Relaxed structures: Ra2PdO3

Films of Ra2PdO3 were cut with (001), (010) or (100) faces. Each has the bulk's composition, and bare surfaces. Indices refer to the conventional cell of the ordered crystal (Immm). The in-plane lattice was held at the bulk's, and all atoms relaxed.

Ra2PdO3 (Immm), relaxed in PBEsol:
{"group": "Immm", "cell": {"a": 3.957, "b": 4.12, "c": 13.453}, "sites": [["O", "2d", 0, 0.5, 0], ["O", "4i", 0, 0, 0.1523], ["Pd", "2a", 0, 0, 0], ["Ra", "4i", 0, 0, 0.3553]]}

Ra2PdO3 (Immm), relaxed in r2SCAN+D3(BJ)-ATM:
{"group": "Immm", "cell": {"a": 3.983, "b": 4.145, "c": 13.591}, "sites": [["O", "2d", 0, 0.5, 0], ["O", "4i", 0, 0, 0.1517], ["Pd", "2a", 0, 0, 0], ["Ra", "4i", 0, 0, 0.3552]]}

The (001) surface of Ra2PdO3 (Immm), 13.5 Å film, relaxed in r2SCAN:
12
Lattice="4.155 0 0 0 4.0001 0 0 0 23.8225" pbc="T T F"
Ra 0 0 6.5
O 2.078 2 6.477
O 0 2 8.422
Pd 2.078 2 8.52
Ra 0 0 10.47
O 2.078 2 10.598
O 0 0 13.225
Ra 2.078 2 13.352
Pd 0 0 15.303
O 2.078 0 15.401
O 0 0 17.346
Ra 2.078 2 17.323

The (001) surface of Ra2PdO3 (Immm), 13.5 Å film, relaxed in PBEsol:
12
Lattice="4.1196 0 0 0 3.9575 0 0 0 23.8225" pbc="T T F"
O 2.06 1.979 6.539
Ra 0 0 6.562
O 0 1.979 8.448
Pd 2.06 1.979 8.568
Ra 0 0 10.486
O 2.06 1.979 10.629
O 0 0 13.193
Ra 2.06 1.979 13.337
Pd 0 0 15.255
O 2.06 0 15.375
O 0 0 17.284
Ra 2.06 1.979 17.261

The (001) surface of Ra2PdO3 (Immm), 13.5 Å film, relaxed in r2SCAN+D3(BJ)-ATM:
12
Lattice="4.1455 0 0 0 3.9837 0 0 0 23.8225" pbc="T T F"
Ra 0 0 6.504
O 2.073 1.992 6.484
O 0 1.992 8.427
Pd 2.073 1.992 8.526
Ra 0 0 10.473
O 2.073 1.992 10.602
O 0 0 13.221
Ra 2.073 1.992 13.349
Pd 0 0 15.296
O 2.073 0 15.395
O 0 0 17.339
Ra 2.073 1.992 17.318

The (010) surface of Ra2PdO3 (Immm), 8.2 Å film, relaxed in r2SCAN:
24
Lattice="13.6233 0 0 0 4.0001 0 0 0 19.1795" pbc="T T F"
O 0 0 6.235
Ra 2.098 2 6.4
Ra 11.525 2 6.4
O 4.773 2 6.773
Pd 6.812 2 6.82
O 8.85 2 6.773
Pd 0 0 8.238
O 2.071 0 8.228
O 11.553 0 8.228
Ra 4.849 0 8.626
Ra 8.774 0 8.626
O 6.812 2 8.811
O 0 0 10.368
Ra 1.963 2 10.554
Ra 11.661 2 10.554
Pd 6.812 2 10.941
O 4.741 2 10.952
O 8.882 2 10.952
Pd 0 0 12.36
O 2.038 0 12.407
O 11.585 0 12.407
Ra 4.713 0 12.78
Ra 8.91 0 12.78
O 6.812 2 12.945

The (010) surface of Ra2PdO3 (Immm), 8.2 Å film, relaxed in PBEsol:
24
Lattice="13.4526 0 0 0 3.9575 0 0 0 19.1795" pbc="T T F"
O 0 0 6.256
Ra 2.069 1.979 6.425
Ra 11.384 1.979 6.425
O 4.707 1.979 6.791
Pd 6.726 1.979 6.85
O 8.746 1.979 6.791
O 2.052 0 8.241
O 11.401 0 8.241
Pd 0 0 8.252
Ra 4.788 0 8.635
Ra 8.665 0 8.635
O 6.726 1.979 8.836
O 0 0 10.343
Ra 1.939 1.979 10.545
Ra 11.514 1.979 10.545
O 4.675 1.979 10.939
Pd 6.726 1.979 10.928
O 8.778 1.979 10.939
Pd 0 0 12.33
O 2.019 0 12.388
O 11.433 0 12.388
Ra 4.657 0 12.755
Ra 8.795 0 12.755
O 6.726 1.979 12.924

The (010) surface of Ra2PdO3 (Immm), 8.2 Å film, relaxed in r2SCAN+D3(BJ)-ATM:
24
Lattice="13.5901 0 0 0 3.9837 0 0 0 19.1795" pbc="T T F"
O 0 0 6.24
Ra 2.094 1.992 6.399
Ra 11.497 1.992 6.399
O 4.76 1.992 6.768
Pd 6.795 1.992 6.818
O 8.83 1.992 6.768
Pd 0 0 8.244
O 2.067 0 8.234
O 11.523 0 8.234
Ra 4.834 0 8.628
Ra 8.756 0 8.628
O 6.795 1.992 8.808
O 0 0 10.372
Ra 1.961 1.992 10.552
Ra 11.629 1.992 10.552
O 4.728 1.992 10.946
Pd 6.795 1.992 10.935
O 8.862 1.992 10.946
Pd 0 0 12.362
O 2.035 0 12.412
O 11.555 0 12.412
Ra 4.701 0 12.78
Ra 8.889 0 12.78
O 6.795 1.992 12.94

The (100) surface of Ra2PdO3 (Immm), 7.9 Å film, relaxed in r2SCAN:
24
Lattice="13.6233 0 0 0 4.155 0 0 0 18.936" pbc="T T F"
Ra 2.398 2.078 6.301
Ra 11.225 2.078 6.301
Pd 6.812 2.078 6.987
O 4.735 2.078 7.118
O 8.888 2.078 7.118
O 6.812 0 7.241
Pd 0 0 7.745
O 2.068 0 7.803
O 11.555 0 7.803
O 0 2.078 7.877
Ra 4.864 0 8.793
Ra 8.759 0 8.793
Ra 1.947 2.078 10.143
Ra 11.676 2.078 10.143
O 6.812 0 11.059
O 4.744 2.078 11.133
O 8.88 2.078 11.133
Pd 6.812 2.078 11.191
O 0 2.078 11.695
O 2.076 0 11.818
O 11.547 0 11.818
Pd 0 0 11.949
Ra 4.414 0 12.635
Ra 9.21 0 12.635

The (100) surface of Ra2PdO3 (Immm), 7.9 Å film, relaxed in PBEsol:
24
Lattice="13.4526 0 0 0 4.1196 0 0 0 18.936" pbc="T T F"
Ra 2.339 2.06 6.342
Ra 11.114 2.06 6.342
Pd 6.726 2.06 6.99
O 4.676 2.06 7.111
O 8.777 2.06 7.111
O 6.726 0 7.247
Pd 0 0 7.774
O 2.061 0 7.84
O 11.392 0 7.84
O 0 2.06 7.963
Ra 4.792 0 8.79
Ra 8.661 0 8.79
Ra 1.935 2.06 10.146
Ra 11.518 2.06 10.146
O 6.726 0 10.973
O 4.666 2.06 11.096
O 8.787 2.06 11.096
Pd 6.726 2.06 11.162
O 0 2.06 11.689
O 2.05 0 11.825
O 11.402 0 11.825
Pd 0 0 11.946
Ra 4.387 0 12.593
Ra 9.065 0 12.593

The (100) surface of Ra2PdO3 (Immm), 7.9 Å film, relaxed in r2SCAN+D3(BJ)-ATM:
24
Lattice="13.5901 0 0 0 4.1455 0 0 0 18.936" pbc="T T F"
Ra 2.389 2.073 6.304
Ra 11.202 2.073 6.304
Pd 6.795 2.073 6.991
O 4.721 2.073 7.118
O 8.87 2.073 7.118
O 6.795 0 7.244
Pd 0 0 7.753
O 2.066 0 7.811
O 11.524 0 7.811
O 0 2.073 7.887
Ra 4.848 0 8.796
Ra 8.742 0 8.796
Ra 1.947 2.073 10.14
Ra 11.643 2.073 10.14
O 6.795 0 11.049
O 4.729 2.073 11.125
O 8.861 2.073 11.125
Pd 6.795 2.073 11.183
O 0 2.073 11.692
O 2.074 0 11.818
O 11.516 0 11.818
Pd 0 0 11.945
Ra 4.407 0 12.632
Ra 9.184 0 12.632
